Relaxed surfaces of TiVO3 (R-3)

Miller indices refer to the conventional cell with roughly a = 5.1 Å, c = 13.9 Å. A slab's termination, or an adsorbate's site, needn't be the most stable one. Unless it was free, the lattice is the bulk crystal's, which may come from another functional.

A (01-12) slab (36 O, 12 Ti and 12 V atoms), relaxed in r2SCAN:
60
Lattice="5.0526 0 0 0 10.9806 0 0 0 24.4995" pbc="T T F"
O 4.292 2.685 7.383
O 4.292 8.175 7.383
O 3.412 0.011 7.497
O 3.412 5.501 7.497
Ti 4.884 1.002 7.93
V 2.655 3.686 7.915
Ti 4.884 6.492 7.93
V 2.655 9.176 7.915
O 0.989 4.906 8.418
O 0.989 10.396 8.418
O 1.568 2.029 8.503
O 1.568 7.519 8.503
Ti 2.446 0.505 9.233
V 0.019 3.252 9.214
Ti 2.446 5.996 9.233
V 0.019 8.742 9.214
O 4.215 1.359 9.676
O 4.215 6.849 9.676
O 3.27 4.137 9.757
O 3.27 9.627 9.757
O 1.784 0.476 11.041
O 1.784 5.966 11.041
O 0.833 3.272 11.141
O 0.833 8.762 11.141
Ti 2.521 4.076 11.513
Ti 2.521 9.566 11.513
V 0.008 1.407 11.562
V 0.008 6.898 11.562
O 3.49 2.596 12.225
O 3.49 8.087 12.225
O 4.089 5.219 12.274
O 4.089 10.709 12.274
V 2.518 0.918 12.938
V 2.518 6.408 12.938
Ti 0.006 3.74 12.986
Ti 0.006 9.23 12.986
O 1.693 4.543 13.358
O 1.693 10.034 13.358
O 0.742 1.849 13.459
O 0.742 7.34 13.459
O 4.309 3.679 14.743
O 4.309 9.169 14.743
O 3.364 0.966 14.824
O 3.364 6.456 14.824
Ti 0.08 1.819 15.267
V 2.507 4.563 15.285
Ti 0.08 7.31 15.267
V 2.507 10.053 15.285
O 0.958 0.296 15.997
O 0.958 5.786 15.997
O 1.537 2.909 16.082
O 1.537 8.399 16.082
Ti 2.695 1.323 16.57
V 4.924 4.13 16.585
Ti 2.695 6.813 16.57
V 4.924 9.62 16.585
O 4.167 2.314 17.002
O 4.167 7.804 17.002
O 3.287 5.131 17.117
O 3.287 10.621 17.117

A (01-12) slab with H added as an adsorbate (1 H, 72 O, 24 Ti and 24 V atoms, net moment 1 μB), relaxed in r2SCAN with the first 64 atoms held:
121
Lattice="10.1053 0 0 0 10.9806 0 0 0 24.4995" pbc="T T F"
O 4.292 2.685 6.133
O 9.344 2.685 6.133
O 4.292 8.175 6.133
O 9.344 8.175 6.133
O 3.412 0.011 6.247
O 8.465 0.011 6.247
O 3.412 5.501 6.247
O 8.465 5.501 6.247
Ti 4.884 1.002 6.68
Ti 9.937 1.002 6.68
V 2.655 3.686 6.665
V 7.707 3.686 6.665
Ti 4.884 6.492 6.68
Ti 9.937 6.492 6.68
V 2.655 9.176 6.665
V 7.707 9.176 6.665
O 0.989 4.906 7.168
O 6.042 4.906 7.168
O 0.989 10.396 7.168
O 6.042 10.396 7.168
O 1.568 2.029 7.253
O 6.621 2.029 7.253
O 1.568 7.519 7.253
O 6.621 7.519 7.253
Ti 2.446 0.505 7.983
Ti 7.499 0.505 7.983
V 0.019 3.252 7.964
V 5.072 3.252 7.964
Ti 2.446 5.996 7.983
Ti 7.499 5.996 7.983
V 0.019 8.742 7.964
V 5.072 8.742 7.964
O 4.215 1.359 8.426
O 9.268 1.359 8.426
O 4.215 6.849 8.426
O 9.268 6.849 8.426
O 3.27 4.137 8.507
O 8.323 4.137 8.507
O 3.27 9.627 8.507
O 8.323 9.627 8.507
O 1.784 0.476 9.791
O 6.837 0.476 9.791
O 1.784 5.966 9.791
O 6.837 5.966 9.791
O 0.833 3.272 9.891
O 5.886 3.272 9.891
O 0.833 8.762 9.891
O 5.886 8.762 9.891
V 0.008 1.407 10.312
V 5.061 1.407 10.312
Ti 2.521 4.076 10.263
Ti 7.573 4.076 10.263
V 0.008 6.898 10.312
V 5.061 6.898 10.312
Ti 2.521 9.566 10.263
Ti 7.573 9.566 10.263
O 3.49 2.596 10.975
O 8.543 2.596 10.975
O 4.089 5.219 11.024
O 9.141 5.219 11.024
O 3.49 8.087 10.975
O 8.543 8.087 10.975
O 4.089 10.709 11.024
O 9.141 10.709 11.024
V 2.524 0.918 11.691
V 7.574 0.916 11.691
Ti 0.006 3.737 11.73
V 2.515 6.41 11.684
V 7.572 6.407 11.691
Ti 0.006 9.228 11.739
Ti 5.058 9.23 11.737
Ti 5.046 3.75 11.755
O 1.691 4.546 12.101
O 6.75 4.54 12.108
O 1.695 10.033 12.111
O 6.747 10.033 12.109
O 0.745 1.845 12.207
O 5.798 1.854 12.207
O 0.738 7.336 12.214
O 5.798 7.336 12.206
O 4.305 3.673 13.476
O 9.371 3.673 13.489
O 4.316 9.158 13.492
O 9.362 9.167 13.496
O 3.379 0.969 13.575
O 8.417 0.966 13.585
O 3.372 6.456 13.556
O 8.399 6.451 13.591
Ti 0.088 1.809 14.015
Ti 5.16 1.86 14.008
V 2.528 4.559 14.011
V 7.572 4.551 14.025
Ti 0.05 7.295 14.018
Ti 5.162 7.295 14.018
V 2.522 10.057 14.037
V 7.558 10.055 14.04
O 6.012 0.315 14.739
O 5.989 5.727 14.746
O 0.974 5.783 14.737
O 0.975 0.296 14.762
O 1.557 2.906 14.816
O 6.594 2.918 14.827
O 1.539 8.396 14.832
O 6.597 8.382 14.823
Ti 2.715 1.326 15.315
Ti 7.755 1.329 15.342
V 10.009 4.119 15.322
Ti 2.689 6.84 15.28
V 4.946 9.618 15.328
V 9.979 9.614 15.341
Ti 7.74 6.772 15.372
V 4.904 4.177 15.587
O 9.237 2.313 15.744
O 4.192 2.354 15.731
O 4.172 7.798 15.728
O 8.398 5.117 15.842
O 9.209 7.796 15.752
O 3.31 5.124 15.853
O 3.318 10.632 15.858
O 8.343 10.621 15.869
H 5.532 4.372 17.111

A (01-12) slab with H added as an adsorbate (1 H, 72 O, 24 Ti and 24 V atoms, net moment 1 μB), relaxed in r2SCAN with the first 64 atoms held:
121
Lattice="10.1053 0 0 0 10.9806 0 0 0 24.4995" pbc="T T F"
O 4.292 2.685 6.133
O 9.344 2.685 6.133
O 4.292 8.175 6.133
O 9.344 8.175 6.133
O 3.412 0.011 6.247
O 8.465 0.011 6.247
O 3.412 5.501 6.247
O 8.465 5.501 6.247
Ti 4.884 1.002 6.68
Ti 9.937 1.002 6.68
V 2.655 3.686 6.665
V 7.707 3.686 6.665
Ti 4.884 6.492 6.68
Ti 9.937 6.492 6.68
V 2.655 9.176 6.665
V 7.707 9.176 6.665
O 0.989 4.906 7.168
O 6.042 4.906 7.168
O 0.989 10.396 7.168
O 6.042 10.396 7.168
O 1.568 2.029 7.253
O 6.621 2.029 7.253
O 1.568 7.519 7.253
O 6.621 7.519 7.253
Ti 2.446 0.505 7.983
Ti 7.499 0.505 7.983
V 0.019 3.252 7.964
V 5.072 3.252 7.964
Ti 2.446 5.996 7.983
Ti 7.499 5.996 7.983
V 0.019 8.742 7.964
V 5.072 8.742 7.964
O 4.215 1.359 8.426
O 9.268 1.359 8.426
O 4.215 6.849 8.426
O 9.268 6.849 8.426
O 3.27 4.137 8.507
O 8.323 4.137 8.507
O 3.27 9.627 8.507
O 8.323 9.627 8.507
O 1.784 0.476 9.791
O 6.837 0.476 9.791
O 1.784 5.966 9.791
O 6.837 5.966 9.791
O 0.833 3.272 9.891
O 5.886 3.272 9.891
O 0.833 8.762 9.891
O 5.886 8.762 9.891
V 0.008 1.407 10.312
V 5.061 1.407 10.312
Ti 2.521 4.076 10.263
Ti 7.573 4.076 10.263
V 0.008 6.898 10.312
V 5.061 6.898 10.312
Ti 2.521 9.566 10.263
Ti 7.573 9.566 10.263
O 3.49 2.596 10.975
O 8.543 2.596 10.975
O 4.089 5.219 11.024
O 9.141 5.219 11.024
O 3.49 8.087 10.975
O 8.543 8.087 10.975
O 4.089 10.709 11.024
O 9.141 10.709 11.024
V 2.527 0.914 11.688
V 7.575 0.918 11.688
Ti 5.053 3.74 11.731
Ti 0.009 3.755 11.726
V 2.518 6.403 11.695
V 7.56 6.415 11.681
Ti 0.004 9.226 11.741
Ti 5.064 9.218 11.747
O 1.692 4.544 12.113
O 6.745 4.545 12.102
O 1.693 10.034 12.106
O 6.75 10.034 12.114
O 0.747 1.849 12.204
O 5.798 1.846 12.206
O 0.74 7.33 12.202
O 5.787 7.338 12.221
O 4.315 3.678 13.487
O 9.373 3.692 13.498
O 8.419 6.476 13.54
O 4.299 9.156 13.495
O 9.383 9.167 13.501
O 3.367 0.969 13.578
O 8.437 0.976 13.57
O 3.343 6.432 13.559
Ti 0.119 1.815 13.992
Ti 5.139 1.819 14.012
V 2.523 4.6 14.037
V 7.561 4.583 14.009
Ti 4.962 7.237 13.998
Ti 0.151 7.309 14.03
V 2.508 10.048 14.036
V 7.578 10.056 14.04
O 0.964 0.306 14.735
O 6.005 5.793 14.727
O 6.036 0.306 14.766
O 1.508 2.934 14.837
O 6.61 2.915 14.813
O 0.93 5.731 14.809
O 1.565 8.379 14.776
O 6.572 8.408 14.835
Ti 7.706 6.904 15.227
Ti 2.705 1.331 15.331
Ti 7.76 1.326 15.309
V 4.955 4.128 15.313
V 4.929 9.616 15.338
V 9.877 4.186 15.358
V 10.014 9.602 15.352
O 4.178 2.326 15.743
O 9.241 2.376 15.731
Ti 2.618 6.805 15.738
O 9.213 7.797 15.715
O 8.361 5.13 15.831
O 4.15 7.791 15.771
O 3.349 5.128 15.863
O 3.289 10.636 15.863
O 8.39 10.648 15.857
H 1.843 7.038 17.265

A (01-12) slab with N added as an adsorbate (1 N, 72 O, 24 Ti and 24 V atoms, net moment 3 μB), relaxed in r2SCAN with the first 64 atoms held:
121
Lattice="10.1053 0 0 0 10.9806 0 0 0 24.4995" pbc="T T F"
O 4.292 2.685 6.133
O 9.344 2.685 6.133
O 4.292 8.175 6.133
O 9.344 8.175 6.133
O 3.412 0.011 6.247
O 8.465 0.011 6.247
O 3.412 5.501 6.247
O 8.465 5.501 6.247
Ti 4.884 1.002 6.68
Ti 9.937 1.002 6.68
V 2.655 3.686 6.665
V 7.707 3.686 6.665
Ti 4.884 6.492 6.68
Ti 9.937 6.492 6.68
V 2.655 9.176 6.665
V 7.707 9.176 6.665
O 0.989 4.906 7.168
O 6.042 4.906 7.168
O 0.989 10.396 7.168
O 6.042 10.396 7.168
O 1.568 2.029 7.253
O 6.621 2.029 7.253
O 1.568 7.519 7.253
O 6.621 7.519 7.253
Ti 2.446 0.505 7.983
Ti 7.499 0.505 7.983
V 0.019 3.252 7.964
V 5.072 3.252 7.964
Ti 2.446 5.996 7.983
Ti 7.499 5.996 7.983
V 0.019 8.742 7.964
V 5.072 8.742 7.964
O 4.215 1.359 8.426
O 9.268 1.359 8.426
O 4.215 6.849 8.426
O 9.268 6.849 8.426
O 3.27 4.137 8.507
O 8.323 4.137 8.507
O 3.27 9.627 8.507
O 8.323 9.627 8.507
O 1.784 0.476 9.791
O 6.837 0.476 9.791
O 1.784 5.966 9.791
O 6.837 5.966 9.791
O 0.833 3.272 9.891
O 5.886 3.272 9.891
O 0.833 8.762 9.891
O 5.886 8.762 9.891
V 0.008 1.407 10.312
V 5.061 1.407 10.312
Ti 2.521 4.076 10.263
Ti 7.573 4.076 10.263
V 0.008 6.898 10.312
V 5.061 6.898 10.312
Ti 2.521 9.566 10.263
Ti 7.573 9.566 10.263
O 3.49 2.596 10.975
O 8.543 2.596 10.975
O 4.089 5.219 11.024
O 9.141 5.219 11.024
O 3.49 8.087 10.975
O 8.543 8.087 10.975
O 4.089 10.709 11.024
O 9.141 10.709 11.024
V 2.52 0.917 11.693
V 7.567 0.921 11.684
Ti 0.003 3.74 11.739
Ti 5.058 3.738 11.742
V 2.521 6.407 11.69
V 7.575 6.41 11.693
Ti 5.058 9.228 11.731
Ti 10.096 9.245 11.754
O 1.693 4.542 12.109
O 6.748 4.543 12.114
O 1.699 10.032 12.109
O 6.743 10.036 12.099
O 0.742 1.841 12.209
O 5.789 1.844 12.217
O 0.75 7.343 12.211
O 5.794 7.336 12.21
O 9.336 9.137 13.43
O 4.314 3.68 13.5
O 9.369 3.667 13.496
O 4.312 9.17 13.488
O 3.347 0.968 13.597
O 8.426 0.969 13.553
O 3.354 6.466 13.588
O 8.426 6.469 13.584
Ti 0.112 1.8 14.02
Ti 5.112 1.804 14.025
V 2.504 4.571 14.038
V 7.574 4.574 14.043
Ti 5.131 7.303 14.019
Ti 0.095 7.369 14
V 7.591 10.041 14.006
V 2.512 10.055 14.03
O 6.042 0.29 14.749
O 0.954 5.816 14.734
O 0.939 0.244 14.786
O 1.545 2.898 14.82
O 6.603 2.9 14.832
O 6.028 5.795 14.77
O 1.503 8.436 14.836
O 6.604 8.399 14.816
Ti 7.758 1.334 15.284
V 4.934 4.129 15.344
V 9.996 4.133 15.33
Ti 2.688 6.819 15.348
Ti 7.77 6.831 15.323
V 4.954 9.613 15.321
Ti 2.694 1.292 15.384
O 9.225 2.313 15.732
O 4.167 7.814 15.739
O 9.241 7.866 15.723
O 4.166 2.313 15.756
V 10.093 9.688 15.832
O 3.355 10.618 15.839
O 8.41 10.581 15.805
O 3.292 5.14 15.866
O 8.373 5.154 15.861
N 0.522 9.823 17.273

A (01-12) slab (72 O, 24 Ti and 24 V atoms), relaxed in r2SCAN with the first 64 atoms held:
120
Lattice="10.1053 0 0 0 10.9806 0 0 0 24.4995" pbc="T T F"
O 4.292 2.685 6.133
O 9.344 2.685 6.133
O 4.292 8.175 6.133
O 9.344 8.175 6.133
O 3.412 0.011 6.247
O 8.465 0.011 6.247
O 3.412 5.501 6.247
O 8.465 5.501 6.247
Ti 4.884 1.002 6.68
Ti 9.937 1.002 6.68
V 2.655 3.686 6.665
V 7.707 3.686 6.665
Ti 4.884 6.492 6.68
Ti 9.937 6.492 6.68
V 2.655 9.176 6.665
V 7.707 9.176 6.665
O 0.989 4.906 7.168
O 6.042 4.906 7.168
O 0.989 10.396 7.168
O 6.042 10.396 7.168
O 1.568 2.029 7.253
O 6.621 2.029 7.253
O 1.568 7.519 7.253
O 6.621 7.519 7.253
Ti 2.446 0.505 7.983
Ti 7.499 0.505 7.983
V 0.019 3.252 7.964
V 5.072 3.252 7.964
Ti 2.446 5.996 7.983
Ti 7.499 5.996 7.983
V 0.019 8.742 7.964
V 5.072 8.742 7.964
O 4.215 1.359 8.426
O 9.268 1.359 8.426
O 4.215 6.849 8.426
O 9.268 6.849 8.426
O 3.27 4.137 8.507
O 8.323 4.137 8.507
O 3.27 9.627 8.507
O 8.323 9.627 8.507
O 1.784 0.476 9.791
O 6.837 0.476 9.791
O 1.784 5.966 9.791
O 6.837 5.966 9.791
O 0.833 3.272 9.891
O 5.886 3.272 9.891
O 0.833 8.762 9.891
O 5.886 8.762 9.891
V 0.008 1.407 10.312
V 5.061 1.407 10.312
Ti 2.521 4.076 10.263
Ti 7.573 4.076 10.263
V 0.008 6.898 10.312
V 5.061 6.898 10.312
Ti 2.521 9.566 10.263
Ti 7.573 9.566 10.263
O 3.49 2.596 10.975
O 8.543 2.596 10.975
O 4.089 5.219 11.024
O 9.141 5.219 11.024
O 3.49 8.087 10.975
O 8.543 8.087 10.975
O 4.089 10.709 11.024
O 9.141 10.709 11.024
V 2.518 0.917 11.688
V 7.571 0.917 11.688
Ti 0.005 3.74 11.735
Ti 5.058 3.739 11.736
V 2.519 6.407 11.688
V 7.571 6.407 11.688
Ti 0.005 9.23 11.737
Ti 5.058 9.23 11.735
O 1.694 4.543 12.108
O 6.746 4.543 12.108
O 1.694 10.033 12.108
O 6.746 10.033 12.107
O 0.743 1.849 12.208
O 5.796 1.849 12.208
O 0.743 7.339 12.208
O 5.796 7.339 12.208
O 4.31 3.678 13.492
O 9.363 3.678 13.492
O 4.31 9.169 13.492
O 9.364 9.169 13.493
O 3.365 0.966 13.574
O 8.418 0.966 13.574
O 3.365 6.457 13.574
O 8.418 6.457 13.573
Ti 0.083 1.82 14.016
Ti 5.134 1.82 14.017
V 2.509 4.563 14.035
V 7.562 4.563 14.035
Ti 0.082 7.31 14.017
Ti 5.135 7.311 14.016
V 2.509 10.053 14.035
V 7.562 10.053 14.034
O 0.96 0.297 14.747
O 6.013 0.297 14.746
O 0.96 5.787 14.746
O 6.012 5.787 14.747
O 1.54 2.91 14.83
O 6.592 2.91 14.831
O 1.539 8.4 14.831
O 6.592 8.4 14.831
Ti 2.696 1.323 15.32
Ti 7.75 1.324 15.319
V 4.926 4.13 15.334
V 9.979 4.129 15.334
Ti 2.697 6.814 15.32
Ti 7.749 6.814 15.32
V 4.927 9.62 15.334
V 9.979 9.62 15.335
O 4.169 2.314 15.751
O 9.222 2.314 15.752
O 4.169 7.805 15.752
O 9.222 7.804 15.752
O 3.289 5.131 15.866
O 8.342 5.131 15.866
O 3.29 10.621 15.866
O 8.341 10.622 15.867
